Relaxed structures: Cmcm V2B3(111) on Fm-3m YH2(111)

3 cells of V2B3(111) on 10 of YH2(111), with [11-2] along [2-31]; the film is strained by +0.1% and −0.5% in the plane and +0.3% along its normal. The learned potential PET-MAD placed the film on the substrate, for up to three pairs of terminations. DFT then relaxed up to 6 Å on each side of the interface, with the rest of the substrate held and the rest of the film rigid, and the same atoms of each slab alone.

The interface (90 B, 80 H, 60 V and 40 Y atoms), relaxed in r2SCAN+rVV10:
270
Lattice="-1.8355 9.5376 0 -11.013 -6.3584 0 0 0 35.84" pbc="T T F"
H -11.02 -4.236 6.896
H -7.349 -4.236 6.896
H -9.185 -1.057 6.896
H -5.514 -1.057 6.896
H -1.843 -1.057 6.896
H -11.02 2.123 6.896
H -7.349 2.123 6.896
H -3.678 2.122 6.896
H -5.514 5.302 6.896
H -1.843 5.302 6.896
Y -9.186 -3.184 7.825
Y -5.515 -3.184 7.825
Y -11.022 -0.005 7.825
Y -7.351 -0.005 7.825
Y -3.68 -0.005 7.825
Y -0.009 -0.005 7.825
Y -9.186 3.175 7.825
Y -5.515 3.175 7.825
Y -1.844 3.175 7.825
Y -3.68 6.354 7.825
H -9.192 -5.302 8.506
H -11.027 -2.123 8.506
H -7.356 -2.123 8.506
H -3.685 -2.123 8.506
H -9.192 1.056 8.506
H -5.521 1.056 8.506
H -1.85 1.056 8.506
H -7.356 4.236 8.506
H -3.685 4.236 8.506
H -1.85 7.415 8.506
H -9.186 -3.181 10.02
H -5.515 -3.181 10.02
H -11.022 -0.002 10.02
H -7.351 -0.002 10.02
H -3.68 -0.002 10.02
H -0.009 -0.002 10.02
H -9.186 3.178 10.02
H -5.515 3.178 10.02
H -1.844 3.178 10.02
H -3.68 6.357 10.02
Y -9.186 -5.302 10.793
Y -11.022 -2.122 10.793
Y -7.351 -2.123 10.793
Y -3.68 -2.122 10.793
Y -9.186 1.057 10.793
Y -5.515 1.057 10.793
Y -1.844 1.057 10.793
Y -7.351 4.236 10.793
Y -3.68 4.236 10.793
Y -1.844 7.415 10.793
H -11.021 -4.24 11.537
H -7.35 -4.24 11.537
H -9.185 -1.061 11.537
H -5.514 -1.061 11.537
H -1.843 -1.061 11.537
H -11.021 2.118 11.537
H -7.35 2.118 11.537
H -3.679 2.118 11.537
H -5.514 5.298 11.537
H -1.843 5.298 11.537
H -7.367 -2.152 13.01
H -11.027 -2.126 13.035
H -1.886 1.038 13.009
H -5.507 1.054 13.047
H -11.041 4.218 13.026
H -5.507 7.406 13.033
H -9.157 1.063 13.071
H -7.306 4.225 13.068
H -3.643 4.281 13.066
H -1.823 7.431 13.057
Y -11.101 -4.259 13.719
Y -5.543 -1.115 13.728
Y -3.664 2.163 13.738
Y -9.169 5.276 13.698
Y -9.198 -1.076 13.767
Y -11 2.098 13.8
Y -7.324 2.12 13.776
Y -5.46 5.311 13.793
Y -1.782 5.343 13.844
Y -3.683 8.465 13.775
H -9.205 -3.22 14.346
H -3.707 0.018 14.393
H -10.968 0.015 14.477
H -7.368 -0.006 14.541
H -1.855 3.235 14.543
H -7.337 6.314 14.472
H -1.85 9.487 14.501
H -9.134 3.135 14.616
H -5.517 3.218 14.661
H -3.628 6.36 14.666
H -11 4.05 15.843
H -11.146 -4.3 15.923
H -5.559 -1.134 15.933
H -9.138 5.251 15.901
H -9.219 -1.13 16.04
H -1.832 -1.04 16.012
H -3.636 2.272 15.977
H -7.443 2.096 16.145
H -5.41 5.323 16.116
H -5.591 1.141 16.163
H -11.027 1.845 16.196
H -1.694 5.451 16.267
Y -9.238 -3.338 16.52
Y -3.729 0.12 16.587
Y -12.783 3.052 16.721
Y -7.323 6.299 16.725
Y -7.375 -0.026 16.773
Y -1.812 3.242 16.813
H -7.323 4.157 16.77
Y -9.231 3.176 16.92
H -9.172 1.031 17.043
Y -5.451 3.168 17.115
Y -3.715 6.482 17.117
H -3.794 -1.888 17.348
H -3.649 4.306 17.26
H -7.431 -2.508 17.372
H -10.862 -2.295 17.53
Y -10.856 -0.076 17.617
H -1.892 1.204 17.645
H -1.738 7.446 17.86
B -9.257 -4.801 18.784
B -1.919 -0.637 18.897
V -7.718 -3.207 19.029
V -4.076 -1.226 19.046
B -5.541 -2.736 19.089
B -5.144 0.802 19.088
V -0.494 1.113 19.1
V -10.434 -2.904 19.2
B -8.814 -1.268 19.185
V -3.008 1.329 19.193
V -6.638 -0.907 19.316
B -1.522 3.02 19.337
B -10.55 1.813 19.56
B -11.478 3.239 19.579
B -6.886 3.858 19.554
B -3.245 5.975 19.648
B -7.773 5.287 19.669
B -4.102 7.415 19.714
V -1.891 7.83 19.723
V -5.554 5.68 19.831
V -9.218 3.61 19.86
B -10.198 -1.066 20.234
B -6.51 1.02 20.204
B -2.893 3.155 20.291
B -11.047 0.408 20.407
B -7.371 2.486 20.419
V -8.772 0.694 20.47
V -5.117 2.798 20.515
B -3.719 4.609 20.482
V -1.458 4.944 20.5
B -10.895 -6.135 20.967
V -9.415 -4.489 21.041
B -7.228 -4.012 21.003
B -3.556 -1.903 21.01
V -5.759 -2.364 21.125
V -2.09 -0.27 21.058
V -8.416 -2.041 21.247
B -10.556 -2.49 21.314
B -6.875 -0.361 21.345
V -4.712 0.086 21.26
B -3.215 1.728 21.328
V -1.046 2.196 21.265
B -12.275 0.512 21.681
B -8.592 2.614 21.703
B -4.94 4.729 21.725
V -10.878 2.289 21.788
V -7.206 4.401 21.834
V -3.525 6.537 21.819
B -9.468 4.093 21.919
B -5.797 6.205 21.929
B -2.122 8.343 21.909
B -8.195 -0.22 22.461
B -4.518 1.89 22.473
B -0.849 4.023 22.463
V -10.452 -0.529 22.55
V -6.782 1.579 22.569
V -3.11 3.694 22.571
B -9.045 1.259 22.651
B -5.372 3.367 22.663
B -1.699 5.506 22.653
B -10.769 4.282 23.085
B -7.088 6.397 23.112
B -3.419 8.52 23.087
V -11.096 -5.748 23.16
V -7.432 -3.626 23.175
V -3.754 -1.505 23.176
V -10.073 -3.284 23.344
B -8.566 -1.653 23.42
V -6.409 -1.168 23.354
B -4.887 0.46 23.426
V -2.73 0.95 23.351
B -1.216 2.588 23.429
B -10.298 1.372 23.827
B -6.627 3.491 23.827
B -2.956 5.611 23.827
V -8.886 3.17 23.926
V -5.215 5.29 23.926
V -1.544 7.409 23.926
B -11.149 2.851 24.026
B -7.478 4.97 24.026
B -3.807 7.09 24.026
B -9.863 -1.472 24.568
B -6.192 0.647 24.568
B -2.521 2.767 24.568
V -8.461 0.332 24.662
V -4.79 2.451 24.662
V -1.119 4.571 24.662
B -10.712 0.006 24.762
B -7.041 2.126 24.762
B -3.37 4.245 24.762
B -12.438 3.031 25.188
B -8.767 5.15 25.188
B -5.096 7.27 25.188
V -9.1 -4.875 25.272
V -5.429 -2.756 25.272
V -1.758 -0.636 25.272
B -10.237 -2.894 25.521
V -8.072 -2.415 25.456
B -6.566 -0.774 25.521
V -4.401 -0.296 25.456
B -2.895 1.345 25.521
V -0.73 1.823 25.456
B -11.972 0.13 25.918
B -8.301 2.25 25.918
B -4.63 4.369 25.918
V -10.556 1.921 25.994
V -6.884 4.041 25.994
V -3.213 6.16 25.994
B -9.156 3.731 26.136
B -5.485 5.851 26.136
B -1.814 7.97 26.136
B -11.548 -2.731 26.667
V -10.133 -0.911 26.723
B -7.877 -0.611 26.667
V -6.462 1.209 26.723
B -4.206 1.508 26.667
V -2.791 3.328 26.723
B -8.738 0.88 26.866
B -5.067 3 26.866
B -1.396 5.119 26.866
V -10.731 -6.117 27.32
V -7.06 -3.997 27.32
V -3.389 -1.878 27.32
B -10.413 3.926 27.421
B -6.742 6.046 27.421
B -3.071 8.165 27.421
V -9.735 -3.614 27.507
V -6.064 -1.494 27.507
V -2.393 0.625 27.507
B -8.2 -2.041 27.75
B -4.529 0.079 27.75
B -0.858 2.198 27.75
V -12.162 0.658 28.012
V -8.491 2.778 28.012
V -4.82 4.897 28.012
B -9.962 1.063 28.24
B -10.845 2.481 28.197
B -6.291 3.182 28.24
B -7.174 4.6 28.197
B -2.62 5.301 28.24
B -3.503 6.72 28.197
V -11.77 -2.116 28.703
B -9.58 -1.819 28.743
V -8.099 0.003 28.703
B -5.909 0.3 28.743
V -4.428 2.123 28.703
B -2.238 2.42 28.743
B -10.408 -0.407 28.947
B -6.737 1.713 28.947
B -3.066 3.832 28.947

The strained slab of Cmcm V2B3(111) alone (90 B and 60 V atoms), relaxed in r2SCAN+rVV10:
150
Lattice="-1.8355 9.5376 0 -11.013 -6.3584 0 0 0 23.04" pbc="T T F"
B -9.231 -4.808 6.496
B -5.56 -2.688 6.496
B -1.889 -0.569 6.496
V -7.757 -3.238 6.64
V -4.086 -1.119 6.64
V -0.415 1.001 6.64
V -10.368 -2.969 6.809
B -8.806 -1.324 6.81
V -6.697 -0.85 6.809
B -5.135 0.795 6.81
V -3.026 1.269 6.809
B -1.464 2.914 6.81
B -10.539 1.784 7.238
B -11.428 3.195 7.202
B -6.868 3.903 7.238
B -7.757 5.315 7.202
B -3.197 6.023 7.238
B -4.086 7.434 7.202
V -9.219 3.601 7.414
V -5.548 5.721 7.414
V -1.877 7.84 7.414
B -10.195 -1.094 7.812
B -6.524 1.025 7.812
B -2.853 3.145 7.812
B -11.035 0.372 7.984
B -7.364 2.492 7.984
B -3.693 4.611 7.984
V -8.779 0.688 8.083
V -5.108 2.808 8.084
V -1.437 4.927 8.083
B -10.876 -6.137 8.577
B -7.205 -4.017 8.577
B -3.534 -1.898 8.577
V -9.402 -4.491 8.671
V -5.731 -2.372 8.672
V -2.06 -0.252 8.671
V -8.374 -2.056 8.848
V -4.703 0.063 8.848
V -1.032 2.183 8.848
B -10.54 -2.501 8.907
B -6.869 -0.382 8.907
B -3.198 1.737 8.907
B -12.256 0.505 9.28
B -8.585 2.624 9.28
B -4.914 4.744 9.28
V -10.867 2.304 9.435
V -7.196 4.424 9.435
V -3.525 6.543 9.435
B -9.446 4.099 9.523
B -5.775 6.218 9.523
B -2.104 8.338 9.523
B -8.177 -0.225 10.05
B -4.506 1.894 10.05
B -0.835 4.014 10.05
V -10.436 -0.548 10.148
V -6.765 1.572 10.148
V -3.094 3.691 10.148
B -9.028 1.255 10.234
B -5.357 3.374 10.234
B -1.686 5.494 10.234
B -10.744 4.284 10.691
B -7.073 6.403 10.691
B -3.402 8.522 10.691
V -11.082 -5.745 10.765
V -7.411 -3.625 10.765
V -3.74 -1.506 10.765
V -10.056 -3.289 10.94
V -6.385 -1.17 10.94
V -2.714 0.95 10.94
B -8.543 -1.654 11.014
B -4.872 0.466 11.014
B -1.201 2.585 11.014
B -10.278 1.37 11.418
B -6.607 3.49 11.418
B -2.936 5.609 11.418
V -8.867 3.169 11.517
V -5.196 5.289 11.517
V -1.525 7.408 11.517
B -11.129 2.85 11.617
B -7.458 4.969 11.617
B -3.787 7.089 11.617
B -9.844 -1.474 12.159
B -6.173 0.646 12.159
B -2.502 2.765 12.159
V -8.442 0.331 12.252
V -4.771 2.45 12.252
V -1.1 4.57 12.252
B -10.693 0.005 12.353
B -7.022 2.124 12.353
B -3.351 4.244 12.353
B -12.419 3.03 12.779
B -8.748 5.149 12.779
B -5.077 7.269 12.779
V -9.08 -4.876 12.863
V -5.409 -2.757 12.863
V -1.738 -0.637 12.863
V -8.052 -2.417 13.046
V -4.381 -0.297 13.046
V -0.71 1.822 13.046
B -10.217 -2.895 13.112
B -6.546 -0.776 13.112
B -2.875 1.344 13.112
B -11.953 0.129 13.509
B -8.282 2.248 13.509
B -4.61 4.368 13.509
V -10.536 1.92 13.585
V -6.865 4.039 13.585
V -3.194 6.159 13.585
B -9.137 3.73 13.727
B -5.466 5.849 13.727
B -1.795 7.969 13.727
B -11.528 -2.732 14.258
V -10.114 -0.912 14.314
B -7.857 -0.613 14.258
V -6.443 1.207 14.314
B -4.186 1.507 14.258
V -2.772 3.327 14.314
B -8.719 0.879 14.457
B -5.048 2.999 14.457
B -1.377 5.118 14.457
V -10.711 -6.118 14.911
V -7.04 -3.998 14.911
V -3.369 -1.879 14.911
B -10.394 3.925 15.012
B -6.723 6.044 15.012
B -3.052 8.164 15.012
V -9.715 -3.615 15.098
V -6.044 -1.495 15.098
V -2.373 0.624 15.098
B -8.181 -2.042 15.341
B -4.51 0.077 15.341
B -0.839 2.197 15.341
V -12.143 0.657 15.603
V -8.472 2.777 15.603
V -4.801 4.896 15.603
B -9.943 1.061 15.831
B -10.826 2.48 15.788
B -6.272 3.181 15.831
B -7.154 4.599 15.788
B -2.601 5.3 15.831
B -3.483 6.719 15.788
V -11.75 -2.117 16.294
B -9.56 -1.821 16.334
V -8.079 0.002 16.294
B -5.889 0.299 16.334
V -4.408 2.122 16.294
B -2.218 2.418 16.334
B -10.388 -0.408 16.538
B -6.717 1.712 16.538
B -3.046 3.831 16.538

The interface (90 B, 80 H, 60 V and 40 Y atoms), relaxed in r2SCAN+rVV10:
270
Lattice="-1.8355 9.5376 0 -11.013 -6.3584 0 0 0 35.84" pbc="T T F"
H -11.02 -4.236 7.033
H -7.349 -4.236 7.033
H -9.185 -1.057 7.033
H -5.514 -1.057 7.033
H -1.843 -1.057 7.033
H -11.02 2.123 7.033
H -7.349 2.123 7.033
H -3.678 2.122 7.033
H -5.514 5.302 7.033
H -1.843 5.302 7.033
Y -9.186 -3.184 7.962
Y -5.515 -3.184 7.962
Y -11.022 -0.005 7.962
Y -7.351 -0.005 7.962
Y -3.68 -0.005 7.962
Y -0.009 -0.005 7.962
Y -9.186 3.175 7.962
Y -5.515 3.175 7.962
Y -1.844 3.175 7.962
Y -3.68 6.354 7.962
H -9.192 -5.302 8.642
H -11.027 -2.123 8.642
H -7.356 -2.123 8.642
H -3.685 -2.123 8.642
H -9.192 1.056 8.642
H -5.521 1.056 8.642
H -1.85 1.056 8.642
H -7.356 4.236 8.642
H -3.685 4.236 8.642
H -1.85 7.415 8.642
H -9.186 -3.181 10.156
H -5.515 -3.181 10.156
H -11.022 -0.002 10.156
H -7.351 -0.002 10.156
H -3.68 -0.002 10.156
H -0.009 -0.002 10.156
H -9.186 3.178 10.156
H -5.515 3.178 10.156
H -1.844 3.178 10.156
H -3.68 6.357 10.156
Y -9.186 -5.302 10.929
Y -11.022 -2.122 10.929
Y -7.351 -2.123 10.929
Y -3.68 -2.122 10.929
Y -9.186 1.057 10.929
Y -5.515 1.057 10.929
Y -1.844 1.057 10.929
Y -7.351 4.236 10.929
Y -3.68 4.236 10.929
Y -1.844 7.415 10.929
H -11.021 -4.24 11.673
H -7.35 -4.24 11.673
H -9.185 -1.061 11.673
H -5.514 -1.061 11.673
H -1.843 -1.061 11.673
H -11.021 2.118 11.673
H -7.35 2.118 11.673
H -3.679 2.118 11.673
H -5.514 5.298 11.673
H -1.843 5.298 11.673
H -9.223 -5.304 13.148
H -1.85 1.022 13.094
H -5.528 7.384 13.125
H -10.994 -2.119 13.19
H -7.376 -2.149 13.157
H -9.158 1.075 13.188
H -5.499 1.052 13.205
H -7.335 4.225 13.174
H -3.663 4.223 13.209
H -1.848 7.406 13.186
Y -11.067 -4.245 13.894
Y -5.569 -1.11 13.887
Y -1.872 -1.08 13.877
Y -9.138 -1.02 13.916
Y -10.995 2.127 13.883
Y -3.631 2.096 13.914
Y -9.213 5.25 13.871
Y -5.511 5.289 13.906
Y -1.809 5.282 13.896
Y -7.346 2.122 13.954
H -3.778 -0.028 14.501
H -1.824 9.478 14.496
H -9.199 -3.157 14.586
H -7.41 6.29 14.561
H -10.98 0.01 14.709
H -7.322 0.015 14.691
H -5.471 3.134 14.736
H -9.194 3.161 14.715
H -1.849 3.221 14.749
H -3.622 6.293 14.703
H -1.884 0.866 15.38
H -5.592 7.309 15.622
H -11.049 -4.135 16.086
H -5.671 -1.152 16.122
H -11.033 2.149 16.145
H -9.169 5.279 16.076
H -3.709 8.306 16.118
H -7.465 2.134 16.231
H -5.48 5.104 16.188
H -1.729 5.273 16.173
H -9.007 -0.931 16.258
H -3.653 2.022 16.283
H -3.651 4.154 16.577
Y -3.796 -0.156 16.682
Y -0.179 0.005 16.684
Y -9.126 -3.119 16.803
H -5.554 0.991 16.781
Y -7.247 6.146 16.759
H -1.805 7.4 16.919
Y -10.962 0.043 17.019
Y -5.535 3.052 17.023
Y -9.348 3.26 17.039
Y -3.58 6.268 17.036
Y -1.804 3.239 17.201
H -10.95 -2.093 17.275
H -9.555 -5.166 17.428
H -7.063 -2.201 17.51
Y -7.205 -0.009 17.503
H -7.418 4.128 17.747
H -9.06 1.235 17.824
B -7.805 -4.401 18.943
B -4.095 -2.276 18.867
B -1.265 1.215 19.02
B -4.948 -0.839 19.073
B -0.44 -0.235 19.107
V -10.035 -4.838 19.158
V -6.47 -2.616 19.193
V -2.65 -0.59 19.212
B -8.637 -3 19.259
B -6.706 2.186 19.47
B -3.062 4.33 19.461
B -10.447 0.037 19.588
V -8.948 1.615 19.624
B -10.003 3.607 19.703
V -7.817 4.14 19.666
B -6.381 5.8 19.676
V -1.577 5.872 19.683
B -2.679 7.792 19.734
V -11.53 1.983 19.82
V -5.254 3.846 19.768
V -4.221 6.239 19.9
B -6.281 -0.724 20.148
B -2.59 1.379 20.124
B -9.997 -2.885 20.185
B -7.13 0.731 20.318
B -3.442 2.843 20.308
B -10.817 -1.424 20.383
V -8.564 -1.106 20.403
V -4.848 1.037 20.352
V -1.2 3.141 20.445
B -11.3 3.806 21.016
B -7.641 5.929 21.003
V -8.076 -3.936 21.149
V -4.428 -1.797 21.102
B -3.955 8.051 21.058
B -6.662 -2.103 21.225
B -2.974 0.017 21.222
V -0.735 0.334 21.171
B -10.329 -4.244 21.25
B -8.391 0.879 21.604
B -4.696 2.984 21.629
B -1.052 5.111 21.647
V -10.57 0.392 21.729
V -6.905 2.505 21.686
V -3.222 4.632 21.721
V -9.524 2.863 21.859
B -8.03 4.494 21.931
V -5.877 4.975 21.862
V -2.202 7.091 21.904
B -11.7 2.377 21.958
B -4.369 6.625 21.991
B -7.937 -2.02 22.364
B -4.263 0.102 22.353
B -0.591 2.218 22.383
V -10.198 -2.349 22.48
V -6.522 -0.221 22.45
B -5.119 1.574 22.545
V -2.856 1.889 22.472
B -8.787 -0.539 22.556
B -1.447 3.691 22.575
B -9.324 4.671 23.13
B -5.668 6.796 23.139
B -1.983 8.914 23.139
V -9.746 -5.186 23.232
V -6.089 -3.063 23.219
V -2.416 -0.937 23.236
B -8.34 -3.391 23.33
B -4.675 -1.265 23.319
B -0.997 0.847 23.339
B -10.079 -0.358 23.738
B -6.414 1.76 23.722
B -2.742 3.883 23.741
V -8.574 1.266 23.8
V -4.908 3.384 23.808
V -1.238 5.506 23.82
V -11.223 1.614 23.998
V -7.552 3.733 23.998
V -3.881 5.853 23.998
B -9.714 3.239 24.073
B -6.043 5.358 24.073
B -2.372 7.478 24.073
B -9.611 -3.274 24.465
B -5.94 -1.154 24.465
B -2.269 0.965 24.465
V -8.2 -1.481 24.556
V -4.529 0.639 24.556
V -0.857 2.758 24.556
B -10.458 -1.793 24.662
B -6.787 0.327 24.662
B -3.116 2.446 24.662
B -11.005 3.427 25.235
B -7.334 5.547 25.235
B -3.663 7.666 25.235
V -7.764 -4.316 25.331
V -4.093 -2.196 25.331
V -0.422 -0.077 25.331
B -10.017 -4.636 25.429
B -6.346 -2.517 25.429
B -2.675 -0.397 25.429
B -11.753 -1.618 25.827
B -8.082 0.501 25.827
B -4.411 2.621 25.827
V -10.254 0.023 25.916
V -6.583 2.143 25.916
V -2.912 4.262 25.916
V -9.217 2.484 26.077
V -5.546 4.603 26.077
V -1.875 6.723 26.077
B -11.405 2.013 26.174
B -7.734 4.132 26.174
B -4.063 6.252 26.174
B -11.297 -4.543 26.565
V -9.873 -2.725 26.62
B -7.626 -2.423 26.565
V -6.202 -0.606 26.62
B -3.955 -0.304 26.565
V -2.531 1.514 26.62
B -8.478 -0.926 26.759
B -4.807 1.194 26.759
B -1.136 3.313 26.759
V -11.252 4.006 27.385
V -7.581 6.125 27.385
V -3.91 8.245 27.385
B -8.985 4.287 27.463
B -5.314 6.407 27.463
B -1.643 8.526 27.463
B -7.981 -3.78 27.682
B -4.31 -1.66 27.682
B -0.638 0.459 27.682
V -11.901 -1.226 27.958
V -8.23 0.893 27.958
V -4.559 3.013 27.958
B -9.742 -0.734 28.067
V -10.848 1.242 28.096
B -6.071 1.385 28.067
V -7.176 3.362 28.096
B -2.4 3.505 28.067
V -3.505 5.481 28.096
B -9.358 2.798 28.243
B -5.687 4.917 28.243
B -2.016 7.037 28.243
V -7.848 -1.809 28.598
V -4.177 0.31 28.598
V -0.506 2.429 28.598
B -9.341 -3.636 28.659
B -5.67 -1.517 28.659
B -1.999 0.603 28.659
B -10.151 -2.209 28.831
B -6.48 -0.09 28.831
B -2.809 2.03 28.831

The strained slab of Cmcm V2B3(111) alone (90 B and 60 V atoms), relaxed in r2SCAN+rVV10:
150
Lattice="-1.8355 9.5376 0 -11.013 -6.3584 0 0 0 23.04" pbc="T T F"
B -7.785 -4.474 6.57
B -4.114 -2.355 6.57
B -0.443 -0.235 6.57
B -8.588 -3.047 6.735
B -4.917 -0.927 6.735
B -1.246 1.192 6.735
V -10.073 -4.864 6.806
V -6.402 -2.745 6.806
V -2.731 -0.625 6.806
B -10.412 0.065 7.168
B -6.741 2.184 7.168
B -3.07 4.304 7.168
V -8.926 1.618 7.306
B -10.018 3.578 7.304
V -5.255 3.737 7.306
B -6.347 5.698 7.304
V -1.584 5.857 7.306
B -2.676 7.817 7.304
V -11.532 1.968 7.455
V -7.861 4.088 7.455
V -4.19 6.207 7.455
B -9.961 -2.888 7.689
B -6.29 -0.769 7.689
B -2.619 1.351 7.689
B -10.792 -1.429 7.933
B -7.121 0.69 7.933
B -3.45 2.81 7.933
V -8.526 -1.128 7.998
V -4.855 0.992 7.998
V -1.184 3.111 7.998
B -11.296 3.777 8.646
B -7.625 5.897 8.646
B -3.954 8.016 8.646
B -10.31 -4.255 8.834
V -8.066 -3.962 8.787
B -6.639 -2.135 8.834
V -4.395 -1.842 8.787
B -2.968 -0.016 8.834
V -0.724 0.277 8.787
B -8.376 0.848 9.24
B -4.705 2.968 9.24
B -1.034 5.087 9.24
V -10.567 0.375 9.341
V -6.896 2.495 9.341
V -3.225 4.614 9.341
V -9.535 2.829 9.503
V -5.864 4.948 9.503
V -2.193 7.068 9.503
B -11.703 2.355 9.597
B -8.032 4.475 9.597
B -4.361 6.594 9.597
B -7.931 -2.045 9.971
B -4.26 0.074 9.971
B -0.589 2.194 9.971
V -10.192 -2.37 10.074
V -6.521 -0.25 10.074
V -2.85 1.869 10.074
B -8.782 -0.571 10.172
B -5.111 1.548 10.172
B -1.44 3.668 10.172
V -9.754 -5.205 10.843
V -6.083 -3.086 10.843
V -2.412 -0.966 10.843
B -9.328 4.651 10.762
B -5.657 6.77 10.762
B -1.986 8.89 10.762
B -8.339 -3.41 10.947
B -4.668 -1.291 10.947
B -0.997 0.829 10.947
B -10.076 -0.383 11.353
V -8.574 1.245 11.427
B -6.405 1.737 11.353
V -4.903 3.364 11.427
B -2.734 3.856 11.353
V -1.232 5.484 11.427
V -11.217 1.59 11.617
V -7.546 3.71 11.617
V -3.875 5.829 11.617
B -9.708 3.215 11.693
B -6.037 5.335 11.693
B -2.366 7.454 11.693
B -9.605 -3.297 12.085
B -5.934 -1.178 12.085
B -2.263 0.942 12.085
V -8.194 -1.504 12.176
V -4.523 0.615 12.176
V -0.852 2.734 12.176
B -10.453 -1.816 12.281
B -6.782 0.303 12.281
B -3.111 2.423 12.281
B -11 3.403 12.855
B -7.329 5.523 12.855
B -3.658 7.642 12.855
B -10.012 -4.66 13.049
V -7.759 -4.339 12.951
B -6.341 -2.54 13.049
V -4.088 -2.22 12.951
B -2.67 -0.421 13.049
V -0.417 -0.1 12.951
B -11.748 -1.642 13.447
B -8.077 0.478 13.447
B -4.406 2.597 13.447
V -10.249 -0.001 13.535
V -6.578 2.119 13.535
V -2.907 4.238 13.535
V -9.211 2.46 13.697
V -5.54 4.579 13.697
V -1.869 6.699 13.697
B -11.399 1.989 13.794
B -7.728 4.109 13.794
B -4.057 6.228 13.794
B -11.291 -4.566 14.185
V -9.868 -2.748 14.24
B -7.62 -2.447 14.185
V -6.197 -0.629 14.24
B -3.949 -0.327 14.185
V -2.526 1.49 14.24
B -8.473 -0.949 14.378
B -4.802 1.17 14.378
B -1.131 3.29 14.378
V -11.247 3.982 15.005
V -7.576 6.102 15.005
V -3.905 8.221 15.005
B -8.98 4.263 15.083
B -5.309 6.383 15.083
B -1.638 8.502 15.083
B -7.975 -3.803 15.302
B -4.304 -1.684 15.302
B -0.633 0.436 15.302
V -11.895 -1.25 15.578
V -8.224 0.87 15.578
V -4.553 2.989 15.578
B -9.737 -0.758 15.687
V -10.842 1.219 15.716
B -6.066 1.362 15.687
V -7.171 3.338 15.716
B -2.395 3.481 15.687
V -3.5 5.458 15.716
B -9.352 2.774 15.863
B -5.681 4.893 15.863
B -2.01 7.013 15.863
V -7.843 -1.833 16.218
V -4.172 0.286 16.218
V -0.501 2.406 16.218
B -9.336 -3.66 16.279
B -5.665 -1.54 16.279
B -1.994 0.579 16.279
B -10.146 -2.233 16.451
B -6.475 -0.113 16.451
B -2.804 2.006 16.451
